Relaxed surfaces of BiCuO2 (P21/m)

Miller indices refer to the conventional cell with roughly a = 6.1 Å, b = 3.6 Å, c = 6.6 Å, beta = 116.7°. A slab's termination, or an adsorbate's site, needn't be the most stable one. Unless it was free, the lattice is the bulk crystal's, which may come from another functional.

A (001) slab (6 Bi, 6 Cu and 12 O atoms), relaxed in r2SCAN+rVV10:
24
Lattice="3.6059 0 0 0 6.093 0 0 0 29.8893" pbc="T T F"
O 0.901 1.947 7.458
Bi 2.704 0.631 7.646
Cu 0.901 3.604 8.189
O 0.901 5.365 8.665
O 2.704 1.164 9.686
Cu 2.704 2.948 10.09
Bi 0.901 5.923 10.76
O 2.704 4.581 10.911
O 0.901 4.805 13.208
Bi 2.704 3.449 13.369
Cu 0.901 0.352 14.012
O 0.901 2.119 14.449
O 2.704 4.053 15.44
Cu 2.704 5.821 15.877
Bi 0.901 2.724 16.521
O 2.704 1.368 16.681
O 0.901 1.591 18.978
Bi 2.704 0.25 19.13
Cu 0.901 3.224 19.799
O 0.901 5.008 20.203
O 2.704 0.808 21.224
Cu 2.704 2.569 21.7
Bi 0.901 5.542 22.244
O 2.704 4.225 22.431

A (001) slab (8 Bi, 8 Cu and 16 O atoms), relaxed in r2SCAN+rVV10 with the first 12 atoms held:
32
Lattice="3.6059 0 0 0 6.093 0 0 0 35.8009" pbc="T T F"
Cu 0.901 0.35 13.964
O 0.901 2.115 14.442
O 2.704 4.057 15.448
Cu 2.704 5.823 15.925
Bi 0.901 2.758 16.544
O 2.704 1.368 16.748
O 0.901 1.799 19.053
Bi 2.704 0.408 19.257
Cu 0.901 3.437 19.876
O 0.901 5.202 20.353
O 2.704 1.051 21.359
Cu 2.704 2.816 21.837
O 0.901 1.928 7.444
Bi 2.704 0.612 7.63
Cu 0.901 3.584 8.174
O 0.901 5.345 8.647
O 2.704 1.144 9.671
Cu 2.704 2.926 10.081
Bi 0.901 5.902 10.742
O 2.704 4.561 10.896
O 0.901 4.793 13.197
Bi 2.704 3.438 13.371
Bi 0.901 5.821 22.43
O 2.704 4.466 22.604
O 0.901 4.698 24.905
Bi 2.704 3.357 25.059
Cu 0.901 0.24 25.72
O 0.901 2.022 26.13
O 2.704 3.915 27.154
Cu 2.704 5.675 27.627
Bi 0.901 2.554 28.171
O 2.704 1.238 28.357
